Relaxed structures from a DFT study of these cases:
- a C vacancy near the interface of SiO2 on the polar faces of 4H-SiC
- a C vacancy with 4 N in place of 4 Si beside it near the interface of SiO2 on the polar faces of 4H-SiC

They can include metastable forms and reference structures, such as a clean host or a free molecule. Learned potentials proposed many of the starting structures, and made any amorphous part.

A periodic cell (C90H8N4O63Si116, charge -2), relaxed in r2SCAN:
281
Lattice="11.0972 0 0 -0.4268 11.089 0 -0.8096 0.6209 25.9901" pbc="T T T"
C 4.052 4.634 0.508
C 4.926 1.63 0.636
C 3.16 7.626 0.631
C 7.952 1.04 0.737
C 0.962 5.3 0.74
C 6.148 6.863 0.701
C 8.265 9.027 0.697
C 10.837 0.111 0.76
C 1.873 2.381 0.754
C 10.002 3.05 0.787
C 7.023 3.892 0.776
C 9.174 6.068 0.822
C 0.171 8.288 0.81
C 5.296 9.812 0.779
C 2.305 10.561 0.754
Si 3.615 2.895 1.23
Si 2.746 5.854 1.186
Si 6.588 2.175 1.346
Si 5.729 5.132 1.303
Si 4.868 8.084 1.345
Si 7.025 10.318 1.278
Si 1.444 0.661 1.382
Si 0.594 3.575 1.397
Si 8.726 4.317 1.4
Si 7.843 7.323 1.363
Si 1.884 8.819 1.352
Si 9.97 9.5 1.387
Si 4.025 11.04 1.357
Si 9.622 1.363 1.504
Si -0.235 6.584 1.452
C 3.609 2.898 3.146
C 2.744 5.846 3.134
C 6.585 2.151 3.224
C 5.721 5.117 3.194
C 7.864 7.322 3.243
C 4.869 8.073 3.225
C 1.895 8.807 3.235
C 7.026 10.309 3.191
C 4.025 11.034 3.227
C 1.451 0.666 3.255
C 9.589 1.386 3.337
C 0.605 3.605 3.269
C 8.724 4.355 3.267
C -0.232 6.572 3.301
C 9.986 9.523 3.266
Si 3.17 1.176 3.844
Si 5.301 3.39 3.831
Si 2.331 4.125 3.827
Si 4.443 6.343 3.846
Si 6.161 0.428 3.852
Si 0.197 1.89 3.94
Si 8.286 2.632 3.902
Si 10.432 4.843 3.913
Si 7.43 5.595 3.873
Si 1.487 7.075 3.873
Si 9.571 7.805 3.909
Si 6.581 8.575 3.858
Si 3.596 9.308 3.876
Si 0.608 10.025 3.896
Si 8.711 10.751 3.919
C 6.16 0.416 5.727
C 3.168 1.169 5.724
C 5.306 3.387 5.71
C 2.338 4.122 5.724
C 0.187 1.889 5.816
C 8.281 2.63 5.779
C 10.427 4.847 5.785
C 7.436 5.598 5.757
C 4.454 6.347 5.753
C 1.487 7.081 5.762
C 9.573 7.81 5.785
C 6.579 8.575 5.758
C 3.6 9.31 5.766
C 0.61 10.027 5.785
C 8.704 10.756 5.8
Si 1.485 0.663 6.429
Si 9.555 1.397 6.424
Si 6.553 2.136 6.359
Si 3.618 2.878 6.36
Si 0.64 3.628 6.397
Si 8.708 4.354 6.408
Si 5.728 5.097 6.39
Si 2.754 5.835 6.399
Si -0.224 6.578 6.397
Si 7.852 7.331 6.39
Si 4.873 8.082 6.409
Si 1.906 8.81 6.423
Si 9.998 9.536 6.426
Si 6.989 10.293 6.433
Si 4.027 11.05 6.373
C 6.348 2.069 8.225
C 3.76 2.737 8.235
C 1.487 0.664 8.32
C 9.515 1.404 8.296
C 0.682 3.619 8.253
C 8.692 4.318 8.286
C 5.731 5.095 8.278
C 2.764 5.801 8.273
C -0.219 6.584 8.265
C 7.842 7.342 8.258
C 4.866 8.121 8.305
C 1.941 8.835 8.316
C 9.995 9.55 8.303
C 6.978 10.309 8.345
C 4.078 11.255 8.253
N 4.872 1.659 8.556
Si 1.989 2.385 8.941
Si 10.058 3.103 8.882
Si 6.913 3.757 8.921
Si 4.047 4.526 8.936
Si 1.059 5.336 8.933
Si 9.137 6.109 8.855
Si 6.14 6.829 8.923
Si 0.2 8.323 8.927
Si 8.266 9.068 8.931
Si -0.668 11.286 8.942
Si 7.757 0.972 8.991
Si 3.187 7.543 8.951
Si 5.244 9.897 9
Si 2.42 10.603 8.992
C 10.095 3.108 10.731
C 9.136 6.132 10.695
C 2.099 2.546 10.827
C 6.993 3.626 10.811
C 3.901 4.41 10.823
C 1.034 5.355 10.833
C 6.122 6.733 10.8
C 3.176 7.52 10.843
C 0.177 8.316 10.804
C 8.218 9.11 10.812
C -0.578 11.315 10.817
C 7.796 1.108 10.948
C 2.542 10.513 10.928
C 5.119 9.853 10.954
N 3.491 3.001 11.108
Si 8.741 4.335 11.127
Si 1.652 0.765 11.449
Si 5.682 4.911 11.423
Si -0.264 6.567 11.417
Si 7.832 7.294 11.409
Si 1.911 8.787 11.447
Si 10.006 9.584 11.407
Si 9.631 1.458 11.49
N 6.889 2.239 11.543
Si 0.665 3.624 11.493
Si 2.757 5.776 11.495
Si 4.871 8.014 11.494
Si 6.913 10.378 11.48
N 3.946 10.65 11.611
C 8.768 4.354 12.844
C 6.68 2.203 13.115
C 4.016 10.922 13.16
C 1.512 0.678 13.285
C 5.805 5.051 13.274
C -0.281 6.539 13.314
C 7.889 7.271 13.295
C 1.871 8.776 13.309
C 10.004 9.565 13.263
C 7.02 10.283 13.343
C 0.594 3.628 13.438
C 2.776 5.823 13.403
C 4.917 8.023 13.42
C 9.624 1.461 13.457
Si 6.15 0.47 13.758
Si 7.629 5.423 13.805
Si 9.593 7.814 13.842
Si 8.375 2.884 13.874
Si 5.329 3.37 13.947
Si 10.224 4.79 13.877
Si 4.546 6.256 13.923
Si 1.43 7.049 13.927
Si 0.616 10.038 13.876
Si 8.73 10.797 13.928
Si 3.22 1.154 13.955
Si 0.283 1.879 14.007
C 3.598 2.906 13.98
Si 6.649 8.525 13.971
Si 3.558 9.201 14.009
Si 2.29 4.136 14.146
C 8.741 4.423 15.158
O 5.981 0.633 15.391
H 1.254 7.169 15.372
O 9.535 7.954 15.476
O 0.565 10.146 15.534
O 3.053 0.636 15.554
O 5.823 3.632 15.569
O 4.807 6.118 15.554
O 6.993 8.577 15.611
O 3.346 8.896 15.64
O 8.722 10.544 15.566
O 0.551 1.641 15.671
O 1.793 4.579 15.712
Si 8.499 9.028 16.115
Si 1.581 0.436 16.188
H 8.704 4.462 16.244
Si 5.24 4.838 16.464
Si 6.18 0.812 16.978
H 10.46 1.753 17.082
Si 2.416 5.102 17.092
O 2.518 6.712 17.149
Si 3.103 8.215 17.094
O 7.46 1.763 17.245
O 3.884 4.425 17.274
O 4.889 1.519 17.682
O 6.238 5.303 17.66
O 8.815 8.989 17.684
O 6.01 10.434 17.66
O 4.555 8.178 17.79
O 1.243 11.461 17.809
O 10.029 1.563 17.931
O 2.097 9.059 18.058
Si 8.594 2.142 18.327
O 1.569 4.612 18.394
O 8.669 3.764 18.515
Si 5.609 9.121 18.53
O 8.944 6.481 18.669
Si 8.419 8.003 18.893
Si 1.507 10.294 18.914
O 6.813 8.132 18.965
Si 4.562 2.238 19.097
Si 5.854 5.071 19.237
O 2.993 2.577 19.299
O 5.463 3.517 19.421
Si 8.67 5.081 19.456
O 8.157 1.424 19.724
Si 1.904 3.694 19.68
H 4.797 5.958 19.72
O 0.102 10.006 19.662
O 4.965 9.634 19.912
O 7.203 5.272 20.122
O 2.552 10.639 20.134
O 4.994 1.185 20.241
O 0.53 3.002 20.202
O 9.072 8.571 20.25
O 9.774 4.866 20.618
Si 4.103 10.784 20.613
Si -0.994 9.684 20.798
O 2.447 4.611 20.941
Si 8.66 1.156 21.229
Si -0.538 3.606 21.271
O 9.249 10.976 21.281
O 9.504 2.468 21.694
O 1.049 6.688 21.766
O -0.241 9.021 22.076
O 7.349 0.931 22.18
Si 1.632 5.231 22.199
O 4.53 10.676 22.178
O 0.366 4.223 22.495
Si 0.188 7.636 22.761
Si 5.621 11.525 23.04
O 9.958 6.797 23.211
O 2.494 5.494 23.546
O 5.209 1.566 23.809
O 1.135 7.92 24.05
O 8.823 4.465 24.106
O 4.113 3.703 24.224
O 9.755 2.037 24.314
O 5.059 5.997 24.308
O 3.925 8.191 24.272
O 6.663 8.248 24.279
O 2.374 10.119 24.334
O 8.699 10.378 24.33
O 6.157 10.654 24.28
O -0.011 11.246 24.33
O 2.616 1.585 24.36
Si 9.582 5.881 24.484
Si 3.666 5.173 24.623
Si 4.073 2.202 24.744
Si 5.307 7.516 24.828
Si 2.431 8.565 24.776
Si 7.304 9.675 24.836
Si 1.488 11.324 24.906
Si 9.621 11.63 24.889
Si 8.79 3.124 25.053
O 7.438 2.14 25.323
O -0.103 5.671 25.296
O 8.537 6.768 25.361
H 0.972 3.016 25.65
H 6.247 4.507 25.672
H -0.661 8.86 25.705
H 4.46 10.438 25.676

A periodic cell (C90H8N4O63Si116, charge -1, net moment 1 μB), relaxed in r2SCAN:
281
Lattice="11.0972 0 0 -0.4268 11.089 0 -0.8096 0.6209 25.9901" pbc="T T T"
C 4.052 4.634 0.512
C 4.926 1.63 0.641
C 3.16 7.626 0.635
C 7.951 1.039 0.74
C 0.962 5.3 0.743
C 6.148 6.863 0.706
C 8.265 9.026 0.702
C 10.837 0.11 0.765
C 1.872 2.381 0.761
C 10.002 3.05 0.793
C 7.025 3.892 0.781
C 9.174 6.067 0.827
C 0.172 8.288 0.816
C 5.296 9.812 0.782
C 2.305 10.56 0.759
Si 3.615 2.895 1.231
Si 2.745 5.853 1.184
Si 6.588 2.175 1.346
Si 5.729 5.132 1.302
Si 4.868 8.084 1.344
Si 7.025 10.318 1.277
Si 1.444 0.66 1.383
Si 0.594 3.576 1.397
Si 8.727 4.318 1.402
Si 7.843 7.322 1.364
Si 1.885 8.819 1.354
Si 9.971 9.5 1.388
Si 4.024 11.039 1.358
Si 9.622 1.363 1.505
Si -0.235 6.584 1.454
C 2.744 5.846 3.139
C 6.586 2.151 3.228
C 3.61 2.898 3.152
C 5.721 5.117 3.198
C 7.864 7.321 3.248
C 4.869 8.073 3.229
C 1.895 8.806 3.242
C 7.026 10.309 3.193
C 4.024 11.033 3.232
C 1.451 0.666 3.26
C 9.59 1.386 3.341
C 0.606 3.606 3.275
C 8.725 4.356 3.274
C -0.231 6.571 3.306
C 9.987 9.522 3.272
Si 3.17 1.175 3.843
Si 5.301 3.39 3.831
Si 2.332 4.124 3.826
Si 4.444 6.343 3.846
Si 6.161 0.428 3.852
Si 0.197 1.89 3.941
Si 8.286 2.632 3.903
Si 10.433 4.842 3.914
Si 7.428 5.595 3.874
Si 1.489 7.075 3.873
Si 9.571 7.805 3.909
Si 6.581 8.575 3.858
Si 3.597 9.309 3.877
Si 0.608 10.026 3.897
Si 8.711 10.751 3.919
C 6.16 0.417 5.73
C 3.167 1.169 5.729
C 5.306 3.388 5.714
C 2.338 4.122 5.732
C 0.186 1.889 5.82
C 8.279 2.63 5.784
C 10.429 4.845 5.793
C 7.434 5.597 5.766
C 4.454 6.348 5.757
C 1.489 7.079 5.77
C 9.574 7.81 5.789
C 6.579 8.575 5.761
C 3.6 9.312 5.771
C 0.611 10.03 5.793
C 8.704 10.756 5.803
Si 1.482 0.665 6.429
Si 9.553 1.396 6.424
Si 6.553 2.135 6.359
Si 3.619 2.877 6.353
Si 0.639 3.625 6.397
Si 8.708 4.352 6.409
Si 5.726 5.1 6.391
Si 2.758 5.837 6.398
Si -0.225 6.579 6.397
Si 7.852 7.332 6.39
Si 4.875 8.084 6.408
Si 1.907 8.81 6.423
Si 9.997 9.536 6.426
Si 6.99 10.293 6.432
Si 4.029 11.051 6.372
C 6.347 2.07 8.228
C 3.762 2.734 8.232
C 1.483 0.668 8.331
C 9.513 1.403 8.298
C 0.683 3.617 8.262
C 8.692 4.318 8.289
C 5.727 5.098 8.29
C 2.768 5.801 8.283
C -0.218 6.584 8.267
C 7.843 7.343 8.26
C 4.867 8.123 8.307
C 1.941 8.836 8.318
C 9.994 9.549 8.305
C 6.977 10.31 8.347
C 4.077 11.256 8.257
N 4.871 1.661 8.574
Si 1.991 2.388 8.929
Si 10.054 3.1 8.881
Si 6.916 3.757 8.92
Si 4.044 4.523 8.923
Si 1.055 5.34 8.932
Si 9.136 6.111 8.855
Si 6.143 6.837 8.923
Si 3.19 7.549 8.949
Si 0.198 8.324 8.928
Si 8.265 9.069 8.932
Si -0.675 11.283 8.942
Si 7.756 0.971 8.991
Si 5.245 9.899 9
Si 2.421 10.6 8.991
C 10.1 3.105 10.732
C 9.136 6.134 10.695
C 2.091 2.543 10.834
C 7 3.625 10.809
C 3.906 4.419 10.828
C 1.029 5.362 10.832
C 6.125 6.738 10.801
C 3.18 7.518 10.844
C 0.177 8.318 10.805
C 8.218 9.111 10.814
C -0.581 11.313 10.818
C 7.795 1.108 10.946
C 2.544 10.507 10.926
C 5.119 9.854 10.953
N 3.494 3.002 11.148
Si 8.745 4.338 11.126
Si 1.646 0.741 11.446
Si 5.708 4.919 11.421
Si -0.271 6.574 11.419
Si 7.835 7.298 11.412
Si 1.909 8.784 11.448
Si 10.004 9.582 11.411
Si 9.626 1.455 11.494
N 6.888 2.238 11.54
Si 0.656 3.64 11.488
Si 2.742 5.787 11.489
Si 4.874 8.02 11.498
Si 6.913 10.379 11.483
N 3.947 10.655 11.607
C 8.767 4.353 12.842
C 6.68 2.203 13.108
C 4.014 10.92 13.158
C 1.505 0.679 13.276
C 5.806 5.056 13.266
C -0.282 6.539 13.315
C 7.889 7.272 13.297
C 1.871 8.777 13.308
C 10.004 9.566 13.266
C 7.019 10.284 13.344
C 0.59 3.626 13.426
C 2.78 5.827 13.39
C 4.917 8.025 13.422
C 9.62 1.461 13.457
Si 6.15 0.469 13.763
Si 7.632 5.426 13.804
Si 9.592 7.817 13.848
Si 3.213 1.146 13.93
C 3.588 2.912 13.854
Si 8.373 2.884 13.875
Si 5.336 3.372 13.92
Si 10.219 4.793 13.876
Si 4.549 6.261 13.923
Si 1.429 7.052 13.924
Si 0.615 10.038 13.877
Si 8.729 10.797 13.934
Si 0.277 1.878 14.007
Si 6.651 8.527 13.977
Si 3.557 9.2 14.014
Si 2.281 4.146 14.124
C 8.735 4.42 15.158
O 5.975 0.639 15.39
H 1.262 7.155 15.37
O 3.055 0.695 15.54
O 5.774 3.61 15.547
O 4.809 6.11 15.548
O 9.538 7.956 15.479
O 0.587 10.161 15.53
O 6.996 8.576 15.612
O 3.341 8.905 15.641
O 8.725 10.543 15.568
O 0.551 1.651 15.664
O 1.818 4.56 15.695
Si 8.501 9.029 16.125
Si 1.59 0.455 16.19
H 8.699 4.46 16.243
Si 5.234 4.828 16.461
Si 6.18 0.808 16.983
H 10.458 1.761 17.095
Si 2.415 5.099 17.089
O 2.517 6.709 17.129
Si 3.099 8.216 17.097
O 7.458 1.765 17.241
O 3.882 4.421 17.271
O 6.248 5.279 17.642
O 4.886 1.512 17.684
O 8.819 8.99 17.689
O 6.013 10.427 17.65
O 4.552 8.177 17.786
O 1.258 11.466 17.805
O 10.022 1.547 17.933
O 2.086 9.056 18.053
Si 8.591 2.14 18.331
O 1.562 4.605 18.379
O 8.68 3.763 18.504
Si 5.611 9.117 18.529
O 8.95 6.479 18.663
Si 8.422 7.999 18.896
Si 1.506 10.294 18.916
O 6.814 8.124 18.956
Si 4.56 2.233 19.101
Si 5.861 5.063 19.227
O 2.992 2.58 19.292
O 5.466 3.511 19.414
Si 8.678 5.079 19.451
O 8.149 1.427 19.727
Si 1.9 3.694 19.676
H 4.804 5.956 19.694
O 0.097 10.014 19.657
O 4.97 9.635 19.908
O 7.208 5.268 20.109
O 2.554 10.631 20.131
O 4.99 1.183 20.246
O 0.528 3 20.196
O 9.073 8.568 20.252
O 9.777 4.863 20.615
Si 4.104 10.779 20.616
Si -0.995 9.686 20.798
O 2.443 4.617 20.93
Si 8.658 1.156 21.231
Si -0.537 3.603 21.27
O 9.245 10.975 21.279
O 9.504 2.466 21.695
O 1.049 6.69 21.767
O -0.238 9.024 22.075
O 7.348 0.93 22.184
Si 1.632 5.231 22.194
O 4.532 10.669 22.18
O 0.369 4.221 22.492
Si 0.189 7.638 22.76
Si 5.621 11.52 23.041
O 9.959 6.8 23.215
O 2.497 5.491 23.542
O 5.207 1.559 23.813
O 8.822 4.467 24.113
O 1.134 7.921 24.053
O 4.117 3.701 24.231
O 9.755 2.038 24.319
O 5.061 5.995 24.315
O 3.926 8.189 24.277
O 6.666 8.245 24.286
O 2.377 10.12 24.34
O 8.701 10.377 24.337
O 6.157 10.652 24.286
O -0.011 11.244 24.335
O 2.613 1.587 24.368
Si 9.583 5.883 24.485
Si 3.666 5.172 24.62
Si 4.074 2.2 24.745
Si 5.308 7.516 24.83
Si 2.43 8.565 24.776
Si 7.305 9.673 24.837
Si 1.488 11.324 24.908
Si 9.62 11.63 24.89
Si 8.789 3.125 25.054
O 7.437 2.14 25.329
O -0.103 5.669 25.301
O 8.542 6.771 25.367
H 0.972 3.015 25.656
H 6.25 4.507 25.676
H -0.66 8.859 25.71
H 4.46 10.438 25.68

A periodic cell (C90H8N4O63Si116, charge -1, net moment 1 μB), relaxed in r2SCAN:
281
Lattice="11.0972 0 0 -0.4268 11.089 0 -0.8096 0.6209 25.9901" pbc="T T T"
C 4.063 4.648 0.504
C 4.941 1.644 0.643
C 3.173 7.639 0.63
C 7.97 1.054 0.737
C 0.979 5.315 0.742
C 6.164 6.877 0.701
C 8.284 9.039 0.701
C 10.855 0.124 0.765
C 1.889 2.394 0.762
C 10.021 3.066 0.793
C 7.042 3.908 0.777
C 9.194 6.084 0.825
C 0.191 8.301 0.817
C 5.312 9.827 0.783
C 2.321 10.573 0.762
Si 3.631 2.909 1.232
Si 2.762 5.867 1.184
Si 6.605 2.19 1.343
Si 5.744 5.145 1.296
Si 4.883 8.098 1.34
Si 7.043 10.332 1.273
Si 1.462 0.673 1.386
Si 0.613 3.591 1.397
Si 8.746 4.334 1.4
Si 7.86 7.335 1.361
Si 1.902 8.832 1.357
Si 9.99 9.513 1.388
Si 4.04 11.054 1.361
Si 9.641 1.378 1.503
Si -0.216 6.599 1.456
C 2.764 5.859 3.142
C 6.606 2.167 3.225
C 3.629 2.912 3.155
C 5.738 5.131 3.195
C 7.885 7.334 3.245
C 4.888 8.087 3.226
C 1.915 8.819 3.248
C 7.047 10.323 3.189
C 4.043 11.048 3.234
C 1.474 0.679 3.263
C 9.614 1.4 3.338
C 0.631 3.62 3.275
C 8.748 4.373 3.273
C -0.207 6.585 3.31
C 10.01 9.535 3.272
Si 6.182 0.441 3.846
Si 5.32 3.405 3.83
Si 2.355 4.138 3.834
Si 4.462 6.358 3.846
Si 3.192 1.191 3.85
Si 0.224 1.906 3.941
Si 8.309 2.646 3.894
Si 10.461 4.855 3.915
Si 7.447 5.609 3.871
Si 1.513 7.086 3.882
Si 9.592 7.818 3.91
Si 6.601 8.586 3.852
Si 3.618 9.322 3.88
Si 0.63 10.041 3.904
Si 8.733 10.764 3.914
C 6.182 0.429 5.722
C 3.192 1.187 5.741
C 5.325 3.404 5.715
C 2.366 4.135 5.746
C 0.219 1.905 5.819
C 8.307 2.645 5.77
C 10.466 4.857 5.794
C 7.452 5.609 5.766
C 4.473 6.365 5.758
C 1.518 7.088 5.785
C 9.597 7.82 5.791
C 6.601 8.584 5.753
C 3.623 9.327 5.775
C 0.636 10.047 5.804
C 8.728 10.769 5.795
Si 6.579 2.149 6.342
Si 1.509 0.686 6.446
Si 9.586 1.413 6.404
Si 3.645 2.892 6.374
Si 0.673 3.634 6.415
Si 8.743 4.368 6.389
Si 5.738 5.118 6.39
Si 2.789 5.844 6.422
Si -0.199 6.591 6.402
Si 7.873 7.344 6.391
Si 4.898 8.098 6.411
Si 1.932 8.824 6.43
Si 10.018 9.549 6.426
Si 7.012 10.3 6.417
Si 4.055 11.065 6.375
C 6.396 2.091 8.204
C 9.557 1.422 8.266
C 3.807 2.733 8.265
C 0.728 3.62 8.295
C 8.739 4.342 8.255
C 5.732 5.118 8.29
C 2.806 5.795 8.323
C -0.193 6.598 8.273
C 7.862 7.354 8.263
C 4.889 8.138 8.313
C 1.963 8.847 8.323
C 10.013 9.563 8.304
C 6.999 10.312 8.32
C 4.106 11.269 8.26
C 1.513 0.692 8.363
N 4.915 1.672 8.577
Si 6.965 3.811 8.846
Si 7.81 0.967 8.921
Si 10.079 3.115 8.876
Si 1.08 5.354 8.948
Si 9.159 6.123 8.854
Si 6.16 6.848 8.931
Si 0.216 8.341 8.93
Si 8.281 9.083 8.935
Si -0.658 11.298 8.937
Si 2.053 2.403 9.005
Si 4.076 4.495 9.003
Si 3.213 7.562 8.957
Si 5.27 9.916 9.001
Si 2.446 10.611 8.998
C 10.1 3.127 10.729
C 7.031 3.64 10.699
C 9.139 6.138 10.698
C 7.808 1.139 10.829
C 1.045 5.376 10.845
C 6.132 6.745 10.814
C 3.188 7.547 10.848
C 0.177 8.336 10.808
C 8.213 9.134 10.819
C -0.606 11.329 10.813
C 2.542 10.523 10.932
C 2.086 2.545 10.959
C 3.941 4.433 10.965
C 5.125 9.879 10.957
N 6.79 2.216 11.103
Si 8.741 4.34 11.134
Si 1.602 0.73 11.437
Si -0.272 6.589 11.418
Si 7.841 7.317 11.416
Si 1.909 8.801 11.449
Si 9.993 9.597 11.42
Si 9.596 1.484 11.487
Si 0.633 3.661 11.498
Si 5.757 4.917 11.453
Si 2.756 5.828 11.499
Si 4.883 8.043 11.502
Si 6.903 10.44 11.489
N 3.389 3.117 11.628
N 3.95 10.67 11.618
C 8.709 4.328 12.858
C 3.53 2.967 13.215
C 4.003 10.925 13.173
C 1.457 0.688 13.255
C 5.812 5.062 13.318
C -0.306 6.551 13.306
C 7.883 7.287 13.3
C 1.861 8.792 13.308
C 10.002 9.585 13.284
C 0.549 3.657 13.43
C 2.766 5.874 13.391
C 4.911 8.047 13.422
C 7.008 10.309 13.351
C 9.582 1.48 13.454
Si 3.178 1.16 13.773
C 6.633 2.165 13.76
Si 7.628 5.444 13.832
Si 6.136 0.449 13.948
Si 8.296 2.874 13.948
Si 5.319 3.368 13.937
Si 10.166 4.809 13.875
Si 4.543 6.295 13.942
Si 1.395 7.079 13.914
Si 9.58 7.834 13.855
Si 0.616 10.059 13.881
Si 8.71 10.812 13.947
Si 0.224 1.902 13.992
Si 2.237 4.203 14.042
Si 6.647 8.55 13.968
Si 3.545 9.21 14.027
C 8.742 4.472 15.185
O 3.034 1.073 15.436
H 1.215 7.155 15.357
O 9.534 7.972 15.489
O 0.722 10.251 15.523
O 5.131 3.632 15.578
O 4.746 6.218 15.582
O 6.977 8.574 15.604
O 8.721 10.539 15.583
O 5.399 11.255 15.558
O 0.488 1.694 15.65
O 2.007 4.464 15.681
O 3.309 8.915 15.655
Si 8.47 9.024 16.132
Si 1.631 0.595 16.151
H 8.745 4.569 16.266
Si 5.069 4.93 16.521
H 10.36 1.669 17.035
Si 6.112 0.627 17.07
Si 2.329 5.142 17.124
O 2.327 6.759 17.117
Si 3.042 8.223 17.106
O 7.351 1.668 17.235
O 3.82 4.681 17.524
O 6.241 5.223 17.602
O 4.803 1.365 17.714
O 8.72 8.946 17.705
O 1.751 0.455 17.763
O 4.491 8.106 17.816
O 9.936 1.453 17.88
O 6.019 10.34 17.884
O 2.076 9.113 18.058
Si 8.518 2.074 18.287
O 1.428 4.544 18.337
O 8.655 3.701 18.43
O 8.915 6.428 18.64
Si 5.538 8.998 18.649
Si 8.374 7.938 18.912
Si 1.483 10.36 18.893
Si 4.539 2.154 19.105
O 6.762 8.019 19.063
Si 5.863 4.974 19.199
O 2.988 2.58 19.275
O 5.493 3.41 19.343
Si 8.672 5.004 19.397
Si 1.862 3.665 19.643
O 0.049 10.078 19.588
O 8.109 1.414 19.717
H 4.835 5.864 19.724
O 4.82 9.486 20.006
O 7.214 5.16 20.081
O 0.531 2.921 20.201
O 9.094 8.52 20.229
O 2.489 10.667 20.153
O 4.973 1.118 20.263
O 9.789 4.795 20.546
Si 10.092 9.679 20.749
Si 4.043 10.731 20.658
O 2.402 4.62 20.873
Si 8.628 1.13 21.213
O 9.2 10.938 21.249
Si -0.542 3.553 21.251
O 9.491 2.429 21.69
O 1.046 6.686 21.748
O -0.208 9.032 22.015
O 7.323 0.907 22.172
Si 1.618 5.222 22.164
O 4.491 10.658 22.22
O 0.356 4.208 22.462
Si 0.204 7.656 22.733
Si 5.605 11.512 23.048
O 9.975 6.826 23.21
O 2.5 5.469 23.507
O 5.215 1.565 23.823
O 1.157 7.943 24.021
O 8.843 4.488 24.114
O 4.139 3.713 24.233
O 9.779 2.058 24.321
O 5.06 6.012 24.302
O 3.94 8.209 24.274
O 6.682 8.254 24.283
O 2.391 10.139 24.343
O 8.709 10.398 24.333
O 6.16 10.656 24.293
O 0.001 11.253 24.336
O 2.62 1.607 24.373
Si 9.604 5.906 24.481
Si 3.668 5.182 24.602
Si 4.084 2.214 24.75
Si 5.32 7.529 24.824
Si 2.443 8.582 24.768
Si 7.319 9.684 24.835
Si 1.5 11.34 24.911
Si 9.634 11.647 24.89
Si 8.81 3.144 25.053
O 7.459 2.156 25.326
O -0.081 5.692 25.297
O 8.566 6.794 25.367
H 0.989 3.026 25.658
H 6.267 4.523 25.672
H -0.638 8.871 25.711
H 4.472 10.455 25.681
